Relaxed structures: Rh2Si on GaP(001)

The contact is strained to fit the semiconductor's face, in one or more orientations, and the learned potential PET-MAD chose the terminations. DFT then relaxed each cell, with the semiconductor's middle held.

A periodic cell with two interfaces (Ga32P34Rh42Si20), relaxed in r2SCAN:
128
Lattice="7.7075 0 0 0 7.7075 0 -0.6135 -0.1028 36.3042" pbc="T T T"
P 0 1.927 0.681
P 3.854 1.927 0.681
P 0 5.781 0.681
P 3.854 5.781 0.681
Ga 1.927 1.927 2.044
Ga 5.781 1.927 2.044
Ga 1.927 5.781 2.044
Ga 5.781 5.781 2.044
P 1.927 0 3.406
P 5.781 0 3.406
P 1.927 3.854 3.406
P 5.781 3.854 3.406
Ga 0 0 4.769
Ga 3.854 0 4.769
Ga 0 3.854 4.769
Ga 3.854 3.854 4.769
P -0.032 1.928 6.14
P 3.884 1.923 6.13
P -0.032 5.781 6.14
P 3.884 5.777 6.13
Ga 1.933 1.907 7.433
Ga 1.933 5.761 7.433
Ga 5.769 1.928 7.589
Ga 5.769 5.782 7.589
P 1.941 -0.02 8.792
P 1.941 3.834 8.793
P 5.84 0 8.924
P 5.84 3.854 8.924
Ga 3.628 0.205 10.314
Ga 0.198 3.804 10.31
Ga 3.628 4.059 10.314
Ga 0.198 7.657 10.31
Rh 5.712 3.797 11.347
Rh 5.712 7.651 11.347
P 2.49 1.848 11.92
P 2.49 5.702 11.92
Rh 0.113 1.86 12.089
Rh 0.113 5.714 12.089
Si 5.329 1.861 12.649
Si 5.329 5.715 12.65
Rh 3.466 3.728 13.011
Rh 3.466 7.581 13.011
Si 0.992 3.767 13.197
Si 0.992 7.621 13.197
Rh 6.503 3.764 13.913
Rh 6.503 7.618 13.913
Rh 1.861 1.822 14.262
Rh 1.861 5.676 14.262
Rh 4.659 1.821 14.898
Rh 4.659 5.675 14.898
Si 7.069 1.829 15.421
Si 7.069 5.683 15.421
Si 3.322 3.752 15.564
Si 3.322 7.606 15.564
Rh 0.797 3.749 15.915
Rh 0.798 7.603 15.915
Rh 5.67 3.752 16.628
Rh 5.67 7.605 16.627
Rh 2.648 1.828 16.898
Rh 2.648 5.682 16.898
Rh -0.223 1.826 17.758
Rh -0.223 5.679 17.758
Si 4.987 1.826 17.971
Si 4.987 5.68 17.971
Si 1.154 3.751 18.295
Si 1.155 7.605 18.295
Rh 3.633 3.754 18.568
Rh 3.634 7.608 18.568
Rh 6.404 3.752 19.373
Rh 6.405 7.606 19.373
Rh 1.914 1.823 19.59
Rh 1.914 5.677 19.59
Rh 4.643 1.826 20.346
Rh 4.643 5.679 20.346
Si 7.21 1.824 20.527
Si 7.21 5.678 20.527
Si 3.289 3.751 20.959
Si 3.289 7.605 20.959
Rh 0.852 3.751 21.189
Rh 0.853 7.605 21.19
Rh 5.542 3.751 22.066
Rh 5.541 7.605 22.064
Rh 2.7 1.823 22.427
Rh 2.7 5.676 22.427
Rh -0.32 1.825 22.851
Rh -0.32 5.68 22.852
Si 5.03 1.823 23.391
Si 5.03 5.678 23.391
Si 1.165 3.75 23.503
Si 1.165 7.603 23.504
Rh 3.687 3.748 24.295
Rh 3.685 7.602 24.295
Rh 6.672 3.756 24.708
Rh 6.669 7.61 24.708
Rh 1.472 1.822 24.964
Rh 1.472 5.674 24.964
P 3.635 1.821 25.674
P 3.635 5.675 25.674
P 7 1.829 25.937
P 7 5.683 25.936
Ga 1.255 1.824 27.431
Ga 1.255 5.677 27.431
Ga 5.18 1.823 27.471
Ga 5.181 5.677 27.471
P 1.338 3.75 28.782
P 5.168 3.751 28.817
P 1.338 7.604 28.782
P 5.168 7.604 28.817
Ga 3.248 3.751 30.177
Ga 7.107 3.751 30.167
Ga 3.249 7.605 30.177
Ga 7.107 7.605 30.167
P 3.24 1.824 31.535
P 7.094 1.824 31.535
P 3.24 5.678 31.535
P 7.094 5.678 31.535
Ga 1.313 1.824 32.898
Ga 5.167 1.824 32.898
Ga 1.313 5.678 32.898
Ga 5.167 5.678 32.898
P 1.313 3.751 34.261
P 5.167 3.751 34.261
P 1.313 7.605 34.261
P 5.167 7.605 34.261
Ga 3.24 3.751 35.623
Ga 7.094 3.751 35.623
Ga 3.24 7.605 35.623
Ga 7.094 7.605 35.623

A periodic cell with two interfaces (Ga48P52Rh80Si40), relaxed in r2SCAN:
220
Lattice="7.7075 0 0 0 11.5612 0 -3.8548 3.3173 40.9737" pbc="T T T"
P 0 1.927 0.681
P 3.854 1.927 0.681
P 0 5.781 0.681
P 3.854 5.781 0.681
P 0 9.634 0.681
P 3.854 9.634 0.681
Ga 1.927 1.927 2.044
Ga 5.781 1.927 2.044
Ga 1.927 5.781 2.044
Ga 5.781 5.781 2.044
Ga 1.927 9.634 2.044
Ga 5.781 9.634 2.044
P 1.927 3.854 3.406
P 5.781 3.854 3.406
P 1.927 7.707 3.406
P 5.781 7.707 3.406
P 1.927 11.561 3.406
P 5.781 11.561 3.406
Ga 0 3.854 4.769
Ga 3.854 3.854 4.769
Ga 0 7.707 4.769
Ga 3.854 7.707 4.769
Ga 0 11.561 4.769
Ga 3.854 11.561 4.769
P 0 5.776 6.061
P 3.853 5.776 6.061
P -0.001 9.656 6.12
P 3.853 9.656 6.12
P 0 1.938 6.218
P 3.853 1.938 6.218
Ga 1.926 5.762 7.377
Ga 5.78 5.762 7.377
Ga 1.926 9.748 7.479
Ga 5.78 9.748 7.479
Ga 1.927 1.963 7.655
Ga 5.78 1.963 7.655
P 1.926 7.722 8.664
P 5.779 7.722 8.664
P 1.926 4.027 8.934
P 5.78 4.027 8.934
P 1.926 11.531 9.02
P 5.78 11.531 9.02
Ga -0.001 7.361 9.912
Ga 3.852 7.361 9.912
Ga 0 4.625 10.259
Ga 3.853 4.625 10.259
Ga 0 11.338 10.466
Ga 3.853 11.338 10.466
P 0 9.02 11.696
P 3.854 9.02 11.696
P -0.001 2.992 11.937
P 3.853 2.992 11.937
Rh -0.001 6.64 12.248
Rh 3.853 6.64 12.248
Rh -0.001 12.454 12.697
Rh 3.853 12.454 12.697
Si 1.926 5.46 12.98
Si 5.78 5.46 12.98
Rh 1.927 8.804 12.983
Rh 5.78 8.804 12.983
Si 1.926 11.155 13.059
Si 5.78 11.155 13.059
Rh 1.926 3.064 13.197
Rh 5.78 3.064 13.197
Rh -0.001 4.698 14.287
Rh 3.853 4.698 14.287
Rh -0.001 10.284 14.353
Rh 3.853 10.284 14.353
Si -0.001 7.935 14.598
Si 3.853 7.935 14.598
Si -0.001 2.327 14.792
Si 3.853 2.327 14.792
Rh 1.926 6.582 15.111
Rh 5.78 6.582 15.111
Rh 1.926 12.29 15.149
Rh 5.78 12.29 15.149
Rh 1.926 3.484 16.057
Rh 5.78 3.484 16.057
Rh 1.926 9.306 16.062
Rh 5.78 9.306 16.062
Si -0.001 5.083 16.609
Si 3.853 5.083 16.609
Si -0.001 10.825 16.635
Si 3.853 10.825 16.635
Rh -0.001 7.479 16.939
Rh 3.853 7.479 16.938
Rh -0.001 1.661 17.005
Rh 3.853 1.661 17.005
Rh 1.926 5.7 17.862
Rh 5.78 5.7 17.862
Rh 1.926 11.46 17.914
Rh 5.78 11.46 17.914
Si 1.926 2.305 18.232
Si 5.78 2.305 18.232
Si 1.926 8.102 18.205
Si 5.78 8.102 18.205
Rh -0.001 3.885 18.749
Rh 3.853 3.885 18.749
Rh -0.001 9.646 18.781
Rh 3.853 9.646 18.781
Rh -0.001 6.71 19.658
Rh 3.853 6.71 19.658
Rh -0.001 12.473 19.727
Rh 3.853 12.473 19.727
Si 1.926 5.183 20.178
Si 5.78 5.183 20.178
Si 1.926 10.927 20.21
Si 5.78 10.927 20.21
Rh -1.928 2.799 20.52
Rh 1.926 2.799 20.52
Rh -1.928 8.541 20.529
Rh 1.926 8.541 20.529
Rh -0.001 4.544 21.495
Rh 3.853 4.544 21.495
Rh -0.001 10.283 21.52
Rh 3.853 10.283 21.52
Si -0.001 2.162 21.82
Si 3.853 2.162 21.82
Si -0.001 7.892 21.814
Si 3.853 7.892 21.814
Rh -1.928 6.365 22.349
Rh 1.926 6.365 22.349
Rh -1.928 12.154 22.314
Rh 1.926 12.154 22.314
Rh -1.928 3.452 23.271
Rh 1.926 3.452 23.271
Rh -1.928 9.229 23.274
Rh 1.926 9.229 23.274
Si -0.001 5.058 23.783
Si 3.853 5.058 23.783
Si -0.001 10.725 23.831
Si 3.853 10.725 23.831
Rh -0.001 7.448 24.131
Rh 3.853 7.448 24.131
Rh -0.001 13.125 24.096
Rh 3.853 13.125 24.096
Rh -1.928 5.673 25.072
Rh 1.926 5.673 25.072
Rh -1.928 11.387 25.079
Rh 1.926 11.387 25.079
Si -1.928 2.224 25.345
Si 1.926 2.224 25.345
Si -1.928 8.033 25.472
Si 1.926 8.033 25.472
Rh -0.001 3.767 25.863
Rh 3.853 3.767 25.863
Rh -0.001 9.564 26.011
Rh 3.853 9.564 26.011
Rh -0.001 6.655 26.897
Rh 3.853 6.655 26.897
Rh -0.001 12.336 26.878
Rh 3.853 12.336 26.878
Si -1.928 5.035 27.313
Si 1.926 5.035 27.314
Si -1.928 10.803 27.373
Si 1.926 10.803 27.373
Rh -1.928 2.683 27.614
Rh 1.926 2.683 27.614
Rh -1.928 8.477 27.797
Rh 1.926 8.477 27.797
Rh -0.001 4.406 28.612
Rh 3.853 4.406 28.612
Rh -0.001 10.291 28.792
Rh 3.853 10.291 28.792
Si -0.001 13.663 28.87
Si 3.853 13.663 28.87
Si -0.001 7.812 29.039
Si 3.853 7.812 29.039
Rh -1.928 6.213 29.505
Rh 1.926 6.213 29.506
Rh -1.928 12.279 29.545
Rh 1.926 12.279 29.545
P -0.001 5.454 30.573
P 3.853 5.454 30.573
P -0.001 11.619 30.706
P 3.853 11.619 30.706
P -0.001 9.32 30.972
P 3.853 9.32 30.972
Ga 1.926 5.372 32.05
Ga -1.928 12.795 31.996
Ga 1.926 12.795 31.996
Ga -1.928 5.372 32.05
Ga -1.928 9.114 32.263
Ga 1.926 9.114 32.263
P -1.928 3.297 33.269
P 1.926 3.297 33.268
P -1.928 7.17 33.543
P 1.926 7.17 33.543
P -1.928 11.048 33.582
P 1.926 11.048 33.582
Ga -0.001 3.311 34.743
Ga 3.853 3.311 34.743
Ga -0.001 7.169 34.884
Ga 3.853 7.169 34.884
Ga -0.001 11.033 34.894
Ga 3.853 11.033 34.894
P -0.001 5.244 36.205
P 3.853 5.244 36.205
P -0.001 9.098 36.205
P 3.853 9.098 36.205
P -0.001 12.952 36.205
P 3.853 12.952 36.205
Ga -1.928 5.244 37.567
Ga 1.926 5.244 37.567
Ga -1.928 9.098 37.567
Ga 1.926 9.098 37.567
Ga -1.928 12.952 37.567
Ga 1.926 12.952 37.567
P -1.928 3.317 38.93
P 1.926 3.317 38.93
P -1.928 7.171 38.93
P 1.926 7.171 38.93
P -1.928 11.025 38.93
P 1.926 11.025 38.93
Ga -0.001 3.317 40.292
Ga 3.853 3.317 40.292
Ga -0.001 7.171 40.292
Ga 3.853 7.171 40.292
Ga -0.001 11.025 40.292
Ga 3.853 11.025 40.292

A periodic cell with two interfaces (Ga48P54Rh71Si32), relaxed in r2SCAN:
205
Lattice="3.8537 3.8537 0 -11.5612 11.5612 0 5.1034 -1.4838 38.3061" pbc="T T T"
P 0 1.927 0.681
P -3.854 5.781 0.681
P 0 5.781 0.681
P -7.707 9.634 0.681
P -3.854 9.634 0.681
P -7.707 13.488 0.681
Ga 1.927 1.927 2.044
Ga -1.927 5.781 2.044
Ga 1.927 5.781 2.044
Ga -5.781 9.634 2.044
Ga -1.927 9.634 2.044
Ga -5.781 13.488 2.044
P -1.927 3.854 3.406
P 1.927 3.854 3.406
P -5.781 7.707 3.406
P -1.927 7.708 3.406
P -9.634 11.561 3.406
P -5.781 11.561 3.406
Ga 0 3.854 4.769
Ga 3.854 3.854 4.769
Ga -3.854 7.707 4.769
Ga 0 7.708 4.769
Ga -7.708 11.561 4.769
Ga -3.854 11.561 4.769
P 0.038 1.928 6.147
P -3.872 5.78 6.144
P 0.001 5.783 6.141
P -7.742 9.635 6.112
P -3.867 9.63 6.108
P -7.695 13.495 6.119
Ga -5.81 9.626 7.429
Ga 1.983 1.878 7.529
Ga 1.948 5.746 7.483
Ga -1.935 5.801 7.497
Ga -1.971 9.643 7.489
Ga -5.794 13.552 7.515
P -5.836 11.555 8.729
P -1.934 3.853 8.826
P -5.815 7.726 8.84
P 2.088 3.82 8.854
P -2.02 7.739 8.909
P -9.535 11.566 9.002
Ga 0.082 3.704 10.042
Ga -0.04 7.845 10.138
Ga -3.953 11.702 10.06
Ga -3.958 7.707 10.303
Ga -7.514 11.623 10.401
Ga 3.963 3.69 10.459
P 0.106 5.679 11.351
P -4.276 5.862 11.839
P -8.275 9.394 11.797
P 2.266 5.647 11.863
P -4.335 10.322 11.965
Rh -6.736 13.476 12.02
P 2.481 1.625 12.07
Rh 0.468 2.668 12.229
Rh -0.039 7.558 12.62
Rh -4.823 8.191 12.581
Rh -6.719 10.754 12.716
Rh 3.006 3.791 12.917
Rh -1.248 4.937 12.986
Rh -2.365 9.502 13.018
Rh 1.97 0.076 13.723
Rh -3.652 11.957 13.692
Rh 2.237 6.197 14.046
Si 0.704 4.312 14.138
Rh -3.67 5.919 14.073
Si -1.914 7.403 14.105
Si 3.834 1.508 14.163
Si -5.024 10.051 14.27
Si -8.367 9.954 15.04
Rh 1.879 2.547 15.139
Si 3.943 4.875 15.069
Si -1.835 10.765 15.068
Si -2.62 4.177 15.224
Rh -5.994 11.983 15.193
Rh -0.266 6.194 15.275
Rh -3.809 8.371 15.256
Rh 4.558 2.814 16.067
Rh -6.3 9.321 16.115
Rh -0.483 3.587 16.23
Rh -1.219 8.62 16.196
Rh 3.099 0.37 16.427
Rh -3.815 10.807 16.444
Rh 1.939 4.992 16.51
Rh -2.665 6.202 16.628
Rh 0.71 1.364 17.426
Rh -4.823 13.183 17.446
Si 2.525 2.882 17.502
Rh -5.098 7.158 17.495
Rh 0.948 7.398 17.534
Si -6.348 11.355 17.527
Si -0.563 5.588 17.629
Si -3.23 8.682 17.595
Si 5.761 3.516 18.57
Si 2.684 6.215 18.619
Si -3.11 12.011 18.626
Rh 4.217 1.678 18.652
Rh 0.67 3.889 18.728
Si -0.031 9.318 18.675
Rh -5.113 9.675 18.681
Rh -1.529 7.485 18.791
Rh 3.264 4.105 19.614
Rh -7.53 10.631 19.619
Rh -1.762 4.86 19.695
Rh -2.519 9.871 19.684
Rh 1.815 1.697 20
Rh -5.124 12.079 20.007
Rh 0.637 6.307 20.097
Rh -3.959 7.473 20.08
Rh 5.445 2.934 20.891
Si 3.954 1.091 21.015
Rh -0.59 2.683 20.957
Rh -6.355 8.422 20.974
Rh -0.339 8.723 21.049
Si -4.528 9.927 21.044
Si 1.232 4.196 21.086
Si -1.859 6.882 21.13
Si -4.401 13.267 22.042
Si 4.478 4.832 22.07
Rh 2.969 3.004 22.169
Si 1.36 7.515 22.157
Si -1.339 10.594 22.219
Rh -6.389 10.929 22.17
Rh -0.676 5.18 22.259
Rh -2.845 8.756 22.29
Rh 2.761 0.367 23.052
Rh 1.964 5.42 23.142
Rh -3.824 11.115 23.202
Rh -3.098 6.157 23.281
Rh 5.16 1.802 23.446
Rh 0.564 2.986 23.516
Rh -0.7 7.534 23.678
Rh -5.209 8.711 23.685
Rh 4.223 4.248 24.407
Rh -3.815 13.581 24.355
Si 2.733 2.375 24.504
Rh 2.02 7.872 24.492
Si -5.786 11.24 24.5
Rh -1.71 9.895 24.645
Si -0.048 5.474 24.652
Si -3.157 8.1 24.693
Si 5.945 3.035 25.446
Si -2.853 11.813 25.439
Rh 3.852 0.606 25.623
Rh 1.77 4.303 25.642
Si 3.181 6.1 25.578
Si 0.093 8.764 25.575
Rh -2.029 6.408 26.204
Rh 0.82 6.713 26.612
Rh 1.404 1.832 26.672
Rh -4.54 7.623 26.731
Rh -6.088 10.196 26.756
Rh -4.769 12.647 26.852
Rh 4.313 2.808 26.98
Rh -0.517 4.127 27.057
Rh -3.3 10.162 27.053
P -2.421 8.172 27.713
P 4.716 0.616 27.789
P 1.249 8.608 27.831
P 1.609 3.809 27.853
P -2.61 12.145 27.938
P 5.105 4.294 28.43
Ga -4.36 8.105 29.315
Ga -0.634 8.222 29.324
Ga -4.598 12.026 29.338
Ga -0.639 4.288 29.469
Ga 3.226 0.399 29.603
Ga 3.137 4.294 29.613
P -0.654 6.274 30.734
P -4.524 10.063 30.68
P -0.678 10.095 30.768
P 3.177 2.348 30.916
P 7.052 2.294 30.853
P 3.121 6.267 30.875
Ga -2.597 6.23 32.143
Ga -2.617 10.093 32.134
Ga 1.229 2.363 32.207
Ga 5.123 2.369 32.211
Ga 1.204 6.241 32.201
Ga -6.409 10.053 32.159
P 5.103 0.443 33.537
P 1.25 4.297 33.537
P 5.103 4.297 33.537
P -2.604 8.151 33.537
P 1.25 8.151 33.537
P -2.604 12.004 33.537
Ga 3.177 0.443 34.9
Ga -0.677 4.297 34.9
Ga 3.176 4.297 34.9
Ga -4.531 8.151 34.9
Ga -0.677 8.151 34.9
Ga -4.531 12.004 34.9
P 3.176 2.37 36.262
P 7.03 2.37 36.262
P -0.677 6.224 36.262
P 3.176 6.224 36.262
P -4.531 10.077 36.262
P -0.677 10.077 36.262
Ga 1.25 2.37 37.625
Ga 5.103 2.37 37.625
Ga -2.604 6.224 37.625
Ga 1.25 6.224 37.625
Ga -6.458 10.077 37.625
Ga -2.604 10.077 37.625

A periodic cell with two interfaces (Ga53P54Rh70Si33), relaxed in r2SCAN:
210
Lattice="3.8537 3.8537 0 -11.5612 11.5612 0 1.5669 -3.691 39.6581" pbc="T T T"
P 0 1.927 0.681
P -3.854 5.781 0.681
P 0 5.781 0.681
P -7.707 9.634 0.681
P -3.854 9.634 0.681
P -7.707 13.488 0.681
Ga -1.927 1.927 2.044
Ga 1.927 1.927 2.044
Ga -5.781 5.781 2.044
Ga -1.927 5.781 2.044
Ga -9.634 9.634 2.044
Ga -5.781 9.634 2.044
P -1.927 3.854 3.406
P 1.927 3.854 3.406
P -5.781 7.707 3.406
P -1.927 7.707 3.406
P -9.634 11.561 3.406
P -5.781 11.561 3.406
Ga 0 0 4.769
Ga -3.854 3.854 4.769
Ga 0 3.854 4.769
Ga -7.707 7.707 4.769
Ga -3.854 7.708 4.769
Ga -7.708 11.561 4.769
P 0.019 1.921 6.105
P -3.874 5.799 6.133
P -0.026 5.774 6.096
P -7.713 13.485 6.1
P -7.679 9.618 6.168
P -3.875 9.632 6.173
Ga -1.937 1.918 7.386
Ga 1.944 1.905 7.466
Ga -5.793 5.832 7.531
Ga -1.937 5.805 7.472
Ga -9.659 9.608 7.457
Ga -5.77 9.58 7.63
P -1.993 3.804 8.738
P 1.914 3.876 8.783
P -1.82 7.751 8.825
P -9.646 11.531 8.796
P -5.866 11.582 8.896
P -5.776 7.639 9.058
Ga -0.064 3.923 9.994
Ga -0.021 0.016 10.127
Ga -3.793 3.958 10.296
Ga -3.564 7.425 10.289
Ga -7.805 11.227 10.261
Ga -7.934 7.796 10.42
P -7.787 13.515 11.484
P -0.756 5.683 11.614
Rh -5.682 7.465 11.589
P -5.098 9.841 11.876
Rh -3.172 5.745 12.007
Rh -7.44 9.587 12.031
P 0.164 1.113 12.248
Rh -0.155 3.43 12.372
P -9.663 9.641 12.395
Rh -9.101 11.949 12.477
Rh -3.371 8.541 12.733
Si -2.379 3.638 12.766
P -5.262 5.661 13.044
Rh 3.128 3.152 13.455
Rh -5.576 11.467 13.57
Rh 0.266 5.806 13.709
Si -1.996 6.337 14.247
Rh -6.464 7.174 14.276
Si 0.955 3.44 14.424
Si -5.021 9.068 14.364
Si -7.819 11.911 14.416
Rh -0.809 1.785 14.528
Rh -3.707 4.67 14.509
Rh -9.66 10.273 14.567
Rh -3.867 7.266 15.447
Rh 1.872 1.449 15.509
Rh -6.89 9.977 15.511
Rh -1.054 4.356 15.642
Si 0.129 -0.172 15.745
Si -8.541 8.343 15.722
Si -2.698 2.711 15.864
Si -5.549 5.636 15.911
Rh -1.274 7.064 16.401
Rh -4.156 9.889 16.384
Rh 1.652 4.157 16.477
Rh -7.052 12.685 16.485
Rh -0.275 2.19 17.224
Rh -3.209 5.112 17.238
Rh -6.064 7.895 17.153
Rh -8.988 10.809 17.209
Si 2.098 1.665 17.866
Si -3.694 7.451 17.855
Si -6.582 10.339 17.856
Si -0.796 4.612 17.958
Rh -0.099 -0.521 18.082
Rh -8.744 8.149 18.099
Rh -2.975 2.437 18.167
Rh -5.886 5.255 18.16
Rh -4.691 9.34 19.128
Rh 1.094 3.594 19.179
Rh -1.781 6.498 19.195
Rh -7.574 12.232 19.161
Si -1.075 1.404 19.343
Si -6.849 7.174 19.337
Si -9.761 10.056 19.337
Si -3.962 4.319 19.41
Rh 1.306 0.917 19.997
Rh -4.447 6.686 20.035
Rh -7.343 9.564 20.014
Rh -1.575 3.838 20.093
Rh 3.253 2.834 20.8
Rh -5.422 11.492 20.796
Rh 0.355 5.733 20.875
Rh -2.537 8.625 20.875
Si 0.825 3.359 21.522
Si -4.913 9.102 21.504
Si -7.811 11.999 21.509
Si -2.028 6.228 21.561
Rh -0.826 1.678 21.68
Rh -6.598 7.431 21.688
Rh -9.474 10.336 21.662
Rh -3.731 4.53 21.78
Rh 1.819 1.451 22.718
Rh -3.951 7.161 22.746
Rh -1.085 4.351 22.844
Rh -6.801 10.089 22.756
Si 0.158 -0.229 22.908
Si -8.499 8.422 22.905
Si -2.725 2.65 23.028
Si -5.619 5.503 23.067
Rh 1.619 4.131 23.635
Rh -7.069 12.824 23.608
Rh -4.096 9.812 23.675
Rh -1.304 7.021 23.794
Rh -0.31 2.177 24.4
Rh -6.058 7.899 24.388
Rh -8.949 10.898 24.395
Rh -3.217 5.097 24.545
Si -3.596 7.518 25.021
Si 2.109 1.665 25.064
Si -6.64 10.34 25.09
Si -0.802 4.548 25.203
Rh -0.055 -0.457 25.296
Rh -8.817 8.187 25.253
Rh -2.955 2.391 25.414
Rh -5.814 5.291 25.637
Rh 1.17 3.54 26.299
Si 1.85 -1.442 26.409
Si -7.007 7.201 26.359
Rh -4.759 9.329 26.381
Rh 3.997 0.722 26.464
Si -1.028 1.524 26.547
Si -3.899 4.195 26.627
Rh -1.755 6.411 26.61
Rh -7.424 9.513 27.333
Rh 1.244 0.919 27.395
Rh -1.641 3.773 27.58
Ga 3.237 2.956 27.822
Ga -3.012 8.235 27.838
Ga -5.398 11.371 27.985
Rh -3.96 5.947 28.344
P 3.107 -0.115 28.429
Ga -5.663 7.883 28.385
Ga 0.77 4.122 28.606
Rh 1.58 -1.795 28.737
P -1.765 5.716 28.824
P -2.181 2.282 29.371
P 1.466 2.07 29.516
P -6.158 5.842 29.507
P -6.162 9.761 29.635
Ga 3.691 2.015 30.62
Ga -0.282 6.07 30.706
Ga -8.369 9.795 30.735
Ga -4.182 5.902 30.828
Ga -0.436 2.015 30.894
Ga -4.194 9.832 30.961
P -0.371 0.061 32.147
P 3.461 0.157 32.129
P -0.348 4.073 32.1
P -4.195 4.024 32.189
P -4.184 7.833 32.181
P -8.091 7.919 32.208
Ga 1.557 0.172 33.507
Ga -2.237 4.018 33.523
Ga 1.568 4.006 33.508
Ga -6.147 7.878 33.535
Ga -6.2 11.712 33.523
Ga -2.274 7.87 33.552
P 1.567 -1.764 34.889
P -2.287 2.09 34.889
P 1.567 2.09 34.889
P -6.141 5.943 34.889
P -2.287 5.943 34.889
P -6.141 9.797 34.889
Ga -0.36 2.09 36.252
Ga 3.494 2.09 36.252
Ga -4.214 5.943 36.252
Ga -0.36 5.943 36.252
Ga -8.067 9.797 36.252
Ga -4.214 9.797 36.252
P -0.36 0.163 37.614
P 3.494 0.163 37.614
P -4.214 4.016 37.614
P -0.36 4.016 37.614
P -8.067 7.87 37.614
P -4.214 7.87 37.614
Ga 1.567 0.163 38.977
Ga -2.287 4.016 38.977
Ga 1.567 4.016 38.977
Ga -6.141 7.87 38.977
Ga -2.287 7.87 38.977
Ga -6.141 11.724 38.977
